Relaxed structures from a DFT study of a neutral As atom on Si's site in Br-covered Si(001)-2×1

They can include metastable forms and reference structures, such as a clean host or a free molecule. Learned potentials proposed many of the starting structures, and made any amorphous part.

A slab (AsBr16H32Si223, net moment 1 μB), relaxed in r2SCAN+rVV10 with the first 64 atoms held:
272
Lattice="15.3748 0 0 0 15.3748 0 0 0 32.5" pbc="T T F"
H 1.133 1.922 6
H 2.711 1.922 6
H 4.977 1.922 6
H 6.554 1.922 6
H 8.82 1.922 6
H 10.398 1.922 6
H 12.664 1.922 6
H 14.242 1.922 6
H 1.133 5.766 6
H 2.711 5.766 6
H 4.977 5.766 6
H 6.554 5.766 6
H 8.82 5.766 6
H 10.398 5.766 6
H 12.664 5.766 6
H 14.242 5.766 6
H 1.133 9.609 6
H 2.711 9.609 6
H 4.977 9.609 6
H 6.554 9.609 6
H 8.82 9.609 6
H 10.398 9.609 6
H 12.664 9.609 6
H 14.242 9.609 6
H 1.133 13.453 6
H 2.711 13.453 6
H 4.977 13.453 6
H 6.554 13.453 6
H 8.82 13.453 6
H 10.398 13.453 6
H 12.664 13.453 6
H 14.242 13.453 6
Si 0 1.922 6.968
Si 3.844 1.922 6.968
Si 7.687 1.922 6.968
Si 11.531 1.922 6.968
Si 0 5.766 6.968
Si 3.844 5.766 6.968
Si 7.687 5.766 6.968
Si 11.531 5.766 6.968
Si 0 9.609 6.968
Si 3.844 9.609 6.968
Si 7.687 9.609 6.968
Si 11.531 9.609 6.968
Si 0 13.453 6.968
Si 3.844 13.453 6.968
Si 7.687 13.453 6.968
Si 11.531 13.453 6.968
Si 0 0 8.327
Si 3.844 0 8.327
Si 7.687 0 8.327
Si 11.531 0 8.327
Si 0 3.844 8.327
Si 3.844 3.844 8.327
Si 7.687 3.844 8.327
Si 11.531 3.844 8.327
Si 0 7.687 8.327
Si 3.844 7.687 8.327
Si 7.687 7.687 8.327
Si 11.531 7.687 8.327
Si 0 11.531 8.327
Si 3.844 11.531 8.327
Si 7.687 11.531 8.327
Si 11.531 11.531 8.327
Si 1.922 0 9.681
Si 5.765 0 9.687
Si 9.609 0 9.681
Si 13.453 0 9.687
Si 1.922 3.844 9.681
Si 5.765 3.844 9.687
Si 9.609 3.844 9.681
Si 13.453 3.844 9.687
Si 1.922 7.687 9.681
Si 5.765 7.687 9.687
Si 9.609 7.687 9.681
Si 13.453 7.687 9.687
Si 1.922 11.531 9.681
Si 5.765 11.531 9.687
Si 9.609 11.531 9.681
Si 13.453 11.531 9.687
Si 1.922 1.922 11.037
Si 5.765 1.922 11.048
Si 9.609 1.922 11.037
Si 13.453 1.922 11.048
Si 1.922 5.765 11.037
Si 5.765 5.765 11.048
Si 9.609 5.765 11.037
Si 13.453 5.765 11.048
Si 1.922 9.609 11.037
Si 5.765 9.609 11.048
Si 9.609 9.609 11.037
Si 13.453 9.609 11.048
Si 1.922 13.453 11.037
Si 5.765 13.453 11.048
Si 9.609 13.453 11.037
Si 13.453 13.453 11.048
Si 0.007 1.921 12.401
Si 3.837 1.922 12.402
Si 7.694 1.921 12.402
Si 11.524 1.922 12.401
Si 0.007 5.765 12.401
Si 3.837 5.766 12.401
Si 7.694 5.765 12.401
Si 11.524 5.766 12.401
Si 0.007 9.609 12.401
Si 3.837 9.61 12.401
Si 7.694 9.609 12.401
Si 11.524 9.61 12.401
Si 0.007 13.453 12.401
Si 3.837 13.453 12.401
Si 7.694 13.453 12.402
Si 11.524 13.453 12.401
Si 0.012 0 13.76
Si 3.833 0 13.761
Si 7.697 0 13.761
Si 11.521 0 13.76
Si 0.01 3.843 13.76
Si 3.833 3.844 13.761
Si 7.697 3.843 13.76
Si 11.521 3.844 13.76
Si 0.01 7.687 13.76
Si 3.833 7.688 13.76
Si 7.697 7.687 13.76
Si 11.521 7.688 13.76
Si 0.01 11.531 13.76
Si 3.833 11.532 13.761
Si 7.697 11.531 13.76
Si 11.521 11.532 13.76
Si 1.923 0 15.143
Si 5.764 0 15.098
Si 9.61 0 15.141
Si 13.455 0 15.096
Si 1.921 3.843 15.142
Si 5.765 3.843 15.098
Si 9.609 3.843 15.14
Si 13.453 3.843 15.098
Si 1.921 7.687 15.141
Si 5.765 7.687 15.098
Si 9.609 7.687 15.14
Si 13.453 7.687 15.097
Si 1.921 11.531 15.142
Si 5.765 11.532 15.098
Si 9.609 11.532 15.14
Si 13.453 11.532 15.098
Si 5.764 1.922 16.449
Si 13.454 1.92 16.447
Si 5.764 5.765 16.448
Si 13.453 5.765 16.447
Si 5.764 9.609 16.448
Si 13.453 9.61 16.447
Si 5.764 13.453 16.449
Si 13.454 13.454 16.447
Si 1.922 1.923 16.511
Si 9.61 1.922 16.509
Si 1.92 5.765 16.509
Si 9.609 5.765 16.508
Si 1.92 9.609 16.509
Si 9.609 9.61 16.507
Si 1.922 13.452 16.512
Si 9.61 13.453 16.509
Si 3.876 1.924 17.841
Si 7.655 1.921 17.837
Si 11.565 1.92 17.836
Si 15.342 1.921 17.839
Si 3.874 5.765 17.838
Si 7.655 5.765 17.835
Si 11.563 5.764 17.835
Si 15.342 5.766 17.839
Si 3.874 9.61 17.838
Si 7.655 9.61 17.835
Si 11.563 9.611 17.835
Si 15.341 9.609 17.839
Si 3.876 13.451 17.841
Si 7.655 13.455 17.837
Si 11.565 13.454 17.836
Si 15.342 13.453 17.839
Si 3.888 0 19.198
Si 7.64 0 19.198
Si 11.575 0 19.198
Si 15.327 0 19.2
Si 3.89 3.847 19.202
Si 7.641 3.843 19.194
Si 11.581 3.842 19.194
Si 15.327 3.844 19.198
Si 3.885 7.687 19.195
Si 7.64 7.688 19.193
Si 11.578 7.687 19.192
Si 15.326 7.687 19.198
Si 3.89 11.528 19.202
Si 7.641 11.532 19.194
Si 11.581 11.532 19.194
Si 15.327 11.531 19.198
Si 1.92 0 20.463
Si 9.608 0 20.463
Si 1.919 3.844 20.463
Si 9.61 3.837 20.453
Si 1.919 7.687 20.462
Si 9.61 7.687 20.451
Si 1.919 11.531 20.463
Si 9.61 11.538 20.453
Si 5.763 0 20.647
Si 13.45 0 20.649
Si 5.763 7.687 20.642
Si 13.449 7.687 20.649
Si 5.771 3.846 20.652
Si 13.452 3.846 20.651
Si 5.771 11.529 20.652
Si 13.452 11.529 20.651
Si 1.92 1.922 21.79
Si 9.607 1.923 21.788
Si 1.916 5.766 21.789
Si 9.61 5.765 21.772
Si 1.916 9.609 21.789
Si 9.61 9.61 21.773
Si 1.92 13.453 21.79
Si 9.607 13.452 21.788
Si 5.762 1.922 22.042
Si 13.45 1.923 22.043
Si 5.764 5.775 22.043
Si 13.45 5.77 22.047
Si 5.764 9.6 22.043
Si 13.45 9.605 22.047
Si 5.762 13.453 22.042
Si 13.45 13.452 22.043
Si 0.094 1.922 23.28
Si 3.744 1.923 23.282
Si 7.781 1.926 23.277
Si 11.43 1.923 23.281
Si 0.096 5.771 23.289
Si 3.743 5.764 23.276
Si 7.8 5.77 23.257
Si 11.418 5.753 23.272
Si 0.096 9.603 23.289
Si 3.743 9.611 23.276
Si 7.8 9.604 23.257
Si 11.418 9.622 23.272
Si 7.781 13.449 23.277
Si 0.094 13.453 23.28
Si 3.744 13.452 23.282
Si 11.43 13.452 23.281
Si 0.714 0 24.491
Si 3.127 0 24.491
Si 8.399 0 24.49
Si 10.812 0 24.49
Si 0.712 3.843 24.49
Si 3.125 3.845 24.493
Si 10.802 3.84 24.496
Si 8.39 3.852 24.495
Si 0.733 7.687 24.507
Si 3.147 7.687 24.487
Si 10.813 7.687 24.464
Si 0.712 11.531 24.49
Si 3.125 11.53 24.493
Si 8.39 11.523 24.495
Si 10.801 11.535 24.497
As 8.338 7.687 24.658
Br 4 7.688 26.532
Br 11.592 7.687 26.532
Br 3.862 0.001 26.586
Br 7.669 0 26.586
Br 11.548 0 26.585
Br 15.356 0 26.587
Br 3.843 3.849 26.592
Br 15.344 3.842 26.583
Br 7.637 3.873 26.576
Br 11.532 3.852 26.592
Br 0.037 7.687 26.616
Br 3.843 11.527 26.592
Br 7.637 11.502 26.576
Br 11.531 11.524 26.592
Br 15.343 11.533 26.582
Br 7.811 7.687 27.169

A slab (AsBr16H32Si223, net moment 0.9 μB), relaxed in r2SCAN+rVV10 with the first 64 atoms held:
272
Lattice="15.3748 0 0 0 15.3748 0 0 0 32.5" pbc="T T F"
H 1.133 1.922 6
H 2.711 1.922 6
H 4.977 1.922 6
H 6.554 1.922 6
H 8.82 1.922 6
H 10.398 1.922 6
H 12.664 1.922 6
H 14.242 1.922 6
H 1.133 5.766 6
H 2.711 5.766 6
H 4.977 5.766 6
H 6.554 5.766 6
H 8.82 5.766 6
H 10.398 5.766 6
H 12.664 5.766 6
H 14.242 5.766 6
H 1.133 9.609 6
H 2.711 9.609 6
H 4.977 9.609 6
H 6.554 9.609 6
H 8.82 9.609 6
H 10.398 9.609 6
H 12.664 9.609 6
H 14.242 9.609 6
H 1.133 13.453 6
H 2.711 13.453 6
H 4.977 13.453 6
H 6.554 13.453 6
H 8.82 13.453 6
H 10.398 13.453 6
H 12.664 13.453 6
H 14.242 13.453 6
Si 0 1.922 6.968
Si 3.844 1.922 6.968
Si 7.687 1.922 6.968
Si 11.531 1.922 6.968
Si 0 5.766 6.968
Si 3.844 5.766 6.968
Si 7.687 5.766 6.968
Si 11.531 5.766 6.968
Si 0 9.609 6.968
Si 3.844 9.609 6.968
Si 7.687 9.609 6.968
Si 11.531 9.609 6.968
Si 0 13.453 6.968
Si 3.844 13.453 6.968
Si 7.687 13.453 6.968
Si 11.531 13.453 6.968
Si 0 0 8.327
Si 3.844 0 8.327
Si 7.687 0 8.327
Si 11.531 0 8.327
Si 0 3.844 8.327
Si 3.844 3.844 8.327
Si 7.687 3.844 8.327
Si 11.531 3.844 8.327
Si 0 7.687 8.327
Si 3.844 7.687 8.327
Si 7.687 7.687 8.327
Si 11.531 7.687 8.327
Si 0 11.531 8.327
Si 3.844 11.531 8.327
Si 7.687 11.531 8.327
Si 11.531 11.531 8.327
Si 1.922 0 9.682
Si 5.766 0 9.687
Si 9.609 0 9.682
Si 13.453 0 9.686
Si 1.922 3.844 9.682
Si 5.766 3.843 9.687
Si 9.609 3.844 9.681
Si 13.453 3.844 9.687
Si 1.922 7.688 9.682
Si 5.766 7.687 9.687
Si 9.609 7.687 9.681
Si 13.453 7.688 9.687
Si 1.922 11.531 9.682
Si 5.766 11.531 9.687
Si 9.609 11.531 9.682
Si 13.453 11.531 9.687
Si 1.922 1.922 11.038
Si 5.766 1.922 11.048
Si 9.61 1.922 11.038
Si 13.453 1.922 11.047
Si 1.922 5.765 11.038
Si 5.766 5.766 11.047
Si 9.61 5.765 11.038
Si 13.453 5.765 11.048
Si 1.922 9.609 11.038
Si 5.766 9.609 11.047
Si 9.61 9.609 11.038
Si 13.453 9.609 11.048
Si 1.921 13.453 11.038
Si 5.766 13.452 11.048
Si 9.61 13.453 11.038
Si 13.453 13.454 11.047
Si 0.006 1.922 12.402
Si 3.838 1.921 12.401
Si 7.694 1.921 12.402
Si 11.526 1.921 12.402
Si 0.006 5.765 12.402
Si 3.838 5.765 12.402
Si 7.694 5.765 12.401
Si 11.526 5.765 12.402
Si 0.006 9.609 12.402
Si 3.838 9.609 12.401
Si 7.694 9.609 12.401
Si 11.525 9.609 12.402
Si 0.004 13.453 12.402
Si 3.838 13.452 12.401
Si 7.694 13.453 12.402
Si 11.526 13.453 12.402
Si 0.009 0 13.761
Si 3.835 -0.001 13.761
Si 7.698 0 13.761
Si 11.523 0 13.761
Si 0.009 3.843 13.761
Si 3.835 3.843 13.76
Si 7.698 3.844 13.76
Si 11.523 3.843 13.76
Si 0.01 7.687 13.761
Si 3.835 7.688 13.76
Si 7.698 7.687 13.76
Si 11.523 7.687 13.76
Si 0.007 11.532 13.76
Si 3.835 11.531 13.76
Si 7.698 11.53 13.76
Si 11.522 11.53 13.761
Si 1.922 -0.001 15.138
Si 5.767 -0.001 15.099
Si 9.61 -0.001 15.14
Si 13.453 0 15.102
Si 1.923 3.843 15.138
Si 5.766 3.843 15.098
Si 9.61 3.842 15.138
Si 13.453 3.843 15.101
Si 1.922 7.688 15.139
Si 5.767 7.688 15.098
Si 9.61 7.688 15.138
Si 13.454 7.687 15.101
Si 1.921 11.532 15.136
Si 5.766 11.531 15.099
Si 9.61 11.531 15.14
Si 13.452 11.529 15.102
Si 5.767 1.921 16.45
Si 5.766 5.765 16.447
Si 5.766 9.61 16.45
Si 1.922 1.921 16.504
Si 9.612 1.921 16.507
Si 13.453 1.922 16.455
Si 1.923 5.765 16.505
Si 9.612 5.765 16.505
Si 13.455 5.765 16.452
Si 1.92 9.612 16.503
Si 9.611 9.609 16.507
Si 13.452 9.606 16.455
Si 1.923 13.452 16.505
Si 5.768 13.453 16.451
Si 9.611 13.452 16.509
Si 13.455 13.452 16.451
Si 3.874 1.919 17.835
Si 7.661 1.915 17.837
Si 11.559 1.921 17.844
Si 15.348 1.918 17.839
Si 3.876 5.766 17.836
Si 7.658 5.764 17.833
Si 11.563 5.764 17.839
Si 15.347 5.764 17.839
Si 3.871 9.616 17.832
Si 7.66 9.611 17.837
Si 11.558 9.609 17.844
Si 15.347 9.607 17.84
Si 3.876 13.454 17.836
Si 7.659 13.451 17.839
Si 11.564 13.452 17.838
Si 15.347 13.45 17.837
Si 3.889 -0.001 19.197
Si 3.884 3.843 19.192
Si 7.648 3.842 19.189
Si 11.579 3.847 19.201
Si 15.334 3.841 19.197
Si 3.882 7.692 19.187
Si 7.646 7.685 19.188
Si 11.576 7.682 19.202
Si 15.333 7.685 19.198
Si 3.889 11.534 19.195
Si 7.645 11.529 19.2
Si 11.579 11.533 19.199
Si 15.333 11.53 19.198
Si 7.646 15.372 19.2
Si 11.579 15.372 19.2
Si 15.333 15.37 19.197
Si 1.925 3.84 20.466
Si 9.606 3.827 20.465
Si 1.924 7.688 20.466
Si 9.602 7.698 20.466
Si 1.925 11.531 20.464
Si 9.614 11.534 20.464
Si 1.923 15.373 20.464
Si 9.613 15.367 20.465
Si 5.768 3.827 20.628
Si 13.457 3.84 20.646
Si 5.766 7.705 20.625
Si 13.456 7.685 20.646
Si 5.764 11.539 20.642
Si 13.456 11.533 20.645
Si 5.768 15.368 20.644
Si 13.459 15.366 20.645
Si 1.925 1.919 21.792
Si 9.622 1.912 21.791
Si 1.931 5.764 21.79
Si 9.66 5.761 21.776
Si 1.924 9.61 21.791
Si 9.619 9.615 21.79
Si 9.612 13.449 21.799
Si 1.924 13.452 21.793
Si 5.76 1.917 22.036
Si 13.464 1.915 22.036
Si 5.709 5.771 21.971
Si 13.466 5.762 22.033
Si 5.755 9.614 22.033
Si 13.46 9.609 22.037
Si 5.766 13.453 22.043
Si 13.457 13.45 22.043
Si 0.102 1.919 23.283
Si 3.748 1.916 23.283
Si 7.786 1.896 23.261
Si 11.448 1.906 23.279
Si 0.105 5.765 23.284
Si 3.748 5.764 23.299
As 7.788 5.762 23.288
Si 11.458 5.758 23.3
Si 0.1 9.611 23.281
Si 3.746 9.612 23.284
Si 7.78 9.629 23.258
Si 11.443 9.616 23.28
Si 11.441 13.446 23.285
Si 0.099 13.453 23.283
Si 3.749 13.45 23.282
Si 7.783 13.452 23.285
Si 0.72 3.841 24.493
Si 3.133 3.834 24.497
Si 8.469 3.758 24.495
Si 10.858 3.823 24.495
Si 0.715 7.689 24.491
Si 3.128 7.694 24.498
Si 10.847 7.696 24.491
Si 8.456 7.764 24.489
Si 0.718 11.531 24.493
Si 3.13 11.532 24.495
Si 8.409 11.529 24.493
Si 10.817 11.528 24.495
Si 0.719 15.373 24.494
Si 3.13 15.37 24.494
Si 8.413 15.37 24.494
Si 10.821 15.368 24.493
Br 7.657 3.875 26.546
Br 7.635 7.638 26.535
Br 7.671 0.011 26.589
Br 11.55 0.002 26.592
Br 15.359 0.001 26.592
Br 3.865 3.837 26.596
Br 11.563 3.848 26.601
Br 15.367 3.845 26.593
Br 3.846 7.688 26.601
Br 11.533 7.678 26.601
Br 15.346 7.687 26.585
Br 3.866 11.53 26.592
Br 7.67 11.508 26.589
Br 11.552 11.522 26.592
Br 15.36 11.529 26.591
Br 3.865 15.373 26.591

A slab (AsBr16H32Si223, net moment 1 μB), relaxed in r2SCAN+rVV10 with the first 64 atoms held:
272
Lattice="15.3748 0 0 0 15.3748 0 0 0 32.5" pbc="T T F"
H 1.133 1.922 6
H 2.711 1.922 6
H 4.977 1.922 6
H 6.554 1.922 6
H 8.82 1.922 6
H 10.398 1.922 6
H 12.664 1.922 6
H 14.242 1.922 6
H 1.133 5.766 6
H 2.711 5.766 6
H 4.977 5.766 6
H 6.554 5.766 6
H 8.82 5.766 6
H 10.398 5.766 6
H 12.664 5.766 6
H 14.242 5.766 6
H 1.133 9.609 6
H 2.711 9.609 6
H 4.977 9.609 6
H 6.554 9.609 6
H 8.82 9.609 6
H 10.398 9.609 6
H 12.664 9.609 6
H 14.242 9.609 6
H 1.133 13.453 6
H 2.711 13.453 6
H 4.977 13.453 6
H 6.554 13.453 6
H 8.82 13.453 6
H 10.398 13.453 6
H 12.664 13.453 6
H 14.242 13.453 6
Si 0 1.922 6.968
Si 3.844 1.922 6.968
Si 7.687 1.922 6.968
Si 11.531 1.922 6.968
Si 0 5.766 6.968
Si 3.844 5.766 6.968
Si 7.687 5.766 6.968
Si 11.531 5.766 6.968
Si 0 9.609 6.968
Si 3.844 9.609 6.968
Si 7.687 9.609 6.968
Si 11.531 9.609 6.968
Si 0 13.453 6.968
Si 3.844 13.453 6.968
Si 7.687 13.453 6.968
Si 11.531 13.453 6.968
Si 0 0 8.327
Si 3.844 0 8.327
Si 7.687 0 8.327
Si 11.531 0 8.327
Si 0 3.844 8.327
Si 3.844 3.844 8.327
Si 7.687 3.844 8.327
Si 11.531 3.844 8.327
Si 0 7.687 8.327
Si 3.844 7.687 8.327
Si 7.687 7.687 8.327
Si 11.531 7.687 8.327
Si 0 11.531 8.327
Si 3.844 11.531 8.327
Si 7.687 11.531 8.327
Si 11.531 11.531 8.327
Si 1.922 0 9.682
Si 5.766 0 9.687
Si 9.609 0 9.682
Si 13.453 0 9.686
Si 1.922 3.844 9.682
Si 5.766 3.844 9.687
Si 9.609 3.843 9.682
Si 13.453 3.843 9.687
Si 1.922 7.688 9.682
Si 5.766 7.687 9.687
Si 9.609 7.688 9.682
Si 13.453 7.688 9.687
Si 1.922 11.531 9.682
Si 5.766 11.531 9.687
Si 9.609 11.531 9.682
Si 13.453 11.531 9.686
Si 1.922 1.922 11.038
Si 5.766 1.922 11.048
Si 9.61 1.922 11.038
Si 13.453 1.921 11.047
Si 1.921 5.766 11.038
Si 5.766 5.766 11.048
Si 9.61 5.765 11.038
Si 13.453 5.766 11.047
Si 1.921 9.61 11.038
Si 5.766 9.609 11.048
Si 9.61 9.61 11.038
Si 13.453 9.61 11.047
Si 1.922 13.453 11.038
Si 5.766 13.453 11.048
Si 9.609 13.453 11.038
Si 13.453 13.453 11.045
Si 0.006 1.921 12.402
Si 3.838 1.921 12.402
Si 7.693 1.922 12.402
Si 11.526 1.921 12.401
Si 0.005 5.766 12.401
Si 3.837 5.766 12.401
Si 7.694 5.766 12.401
Si 11.526 5.765 12.402
Si 0.005 9.61 12.401
Si 3.838 9.61 12.402
Si 7.694 9.61 12.402
Si 11.525 9.61 12.402
Si 0.005 13.453 12.401
Si 3.838 13.453 12.403
Si 7.693 13.453 12.403
Si 11.526 13.452 12.4
Si 0.009 -0.001 13.761
Si 3.834 0 13.762
Si 7.697 0.001 13.762
Si 0.009 3.843 13.76
Si 3.834 3.844 13.76
Si 7.698 3.844 13.76
Si 11.523 3.842 13.76
Si 0.008 7.688 13.76
Si 3.833 7.687 13.76
Si 7.697 7.687 13.76
Si 11.523 7.688 13.76
Si 0.009 11.532 13.76
Si 3.834 11.53 13.761
Si 7.697 11.531 13.761
Si 11.522 11.532 13.761
Si 11.523 15.373 13.76
Si 1.922 -0.001 15.14
Si 5.765 0 15.101
Si 13.453 -0.001 15.101
Si 1.921 3.843 15.137
Si 5.766 3.843 15.098
Si 9.611 3.842 15.137
Si 13.454 3.843 15.1
Si 1.921 7.689 15.137
Si 5.765 7.688 15.098
Si 9.611 7.688 15.137
Si 13.453 7.688 15.1
Si 1.921 11.533 15.138
Si 5.766 11.531 15.101
Si 9.61 11.532 15.14
Si 13.453 11.532 15.101
Si 9.611 15.373 15.138
Si 5.766 5.766 16.449
Si 1.92 1.922 16.506
Si 5.766 1.923 16.452
Si 9.613 1.92 16.505
Si 13.453 1.921 16.451
Si 1.918 5.767 16.503
Si 9.613 5.764 16.503
Si 13.453 5.765 16.45
Si 1.918 9.611 16.505
Si 5.765 9.608 16.452
Si 9.612 9.609 16.506
Si 13.453 9.61 16.451
Si 1.922 13.452 16.509
Si 5.766 13.453 16.454
Si 9.61 13.453 16.509
Si 13.453 13.453 16.453
Si 3.875 1.92 17.838
Si 7.659 1.915 17.836
Si 11.563 1.921 17.84
Si 15.344 1.92 17.839
Si 3.87 5.768 17.832
Si 7.662 5.763 17.832
Si 11.561 5.766 17.839
Si 15.345 5.765 17.839
Si 3.873 9.616 17.836
Si 7.657 9.611 17.838
Si 11.562 9.611 17.84
Si 15.343 9.61 17.839
Si 3.873 13.455 17.841
Si 7.658 13.451 17.841
Si 11.56 13.455 17.84
Si 15.346 13.451 17.84
Si 3.888 0.003 19.201
Si 7.646 -0.001 19.201
Si 11.577 0.001 19.201
Si 3.874 3.848 19.189
Si 7.66 3.842 19.186
Si 11.579 3.844 19.198
Si 15.327 3.843 19.198
Si 3.871 7.689 19.186
Si 7.657 7.683 19.189
Si 11.579 7.688 19.198
Si 15.327 7.687 19.197
Si 3.886 11.532 19.201
Si 7.643 11.529 19.201
Si 11.575 11.533 19.199
Si 15.329 11.53 19.201
Si 15.331 15.373 19.199
Si 1.922 -0.001 20.467
Si 9.612 -0.001 20.468
Si 1.916 3.84 20.466
Si 9.614 3.839 20.465
Si 1.917 7.692 20.465
Si 9.614 7.691 20.466
Si 1.919 11.533 20.468
Si 9.609 11.532 20.467
Si 5.767 0.002 20.645
Si 13.454 0 20.648
Si 5.77 3.773 20.593
Si 5.761 7.758 20.593
Si 5.765 11.529 20.645
Si 13.453 11.531 20.648
Si 13.454 3.843 20.65
Si 13.452 7.688 20.65
Si 1.922 1.92 21.797
Si 9.611 1.92 21.798
Si 1.911 5.767 21.782
Si 9.62 5.764 21.783
Si 1.92 9.611 21.797
Si 9.609 9.611 21.797
Si 1.921 13.453 21.796
Si 9.611 13.452 21.796
Si 13.455 1.92 22.041
As 5.766 5.766 22.035
Si 13.454 5.765 22.045
Si 13.452 9.61 22.041
Si 5.766 13.453 22.045
Si 13.453 13.453 22.041
Si 5.769 1.914 22.056
Si 5.763 9.618 22.056
Si 0.097 1.92 23.286
Si 3.748 1.912 23.287
Si 7.787 1.915 23.292
Si 11.439 1.917 23.285
Si 0.1 5.765 23.287
Si 3.685 5.769 23.318
Si 7.848 5.762 23.321
Si 11.432 5.765 23.286
Si 0.093 9.614 23.285
Si 3.744 9.616 23.291
Si 7.784 9.619 23.288
Si 11.435 9.611 23.286
Si 0.095 13.454 23.285
Si 3.747 13.453 23.283
Si 7.784 13.453 23.284
Si 11.437 13.452 23.284
Si 0.72 3.842 24.496
Si 3.134 3.823 24.508
Si 8.408 3.823 24.515
Si 10.82 3.84 24.495
Si 0.713 7.691 24.495
Si 3.126 7.708 24.513
Si 8.4 7.708 24.51
Si 10.813 7.689 24.495
Si 0.713 11.535 24.497
Si 3.123 11.539 24.498
Si 8.406 11.539 24.498
Si 10.817 11.533 24.497
Si 0.715 15.373 24.497
Si 3.126 15.368 24.498
Si 8.409 15.367 24.499
Si 10.82 15.371 24.496
Br 3.866 0 26.592
Br 11.555 0.002 26.593
Br 15.36 0.003 26.596
Br 3.876 3.847 26.598
Br 7.674 3.839 26.609
Br 11.557 3.848 26.59
Br 15.371 3.848 26.596
Br 3.863 7.69 26.605
Br 7.662 7.686 26.602
Br 11.541 7.683 26.593
Br 15.354 7.684 26.592
Br 3.86 11.536 26.594
Br 7.667 11.53 26.593
Br 11.549 11.528 26.594
Br 15.354 11.529 26.594
Br 7.674 15.371 26.595
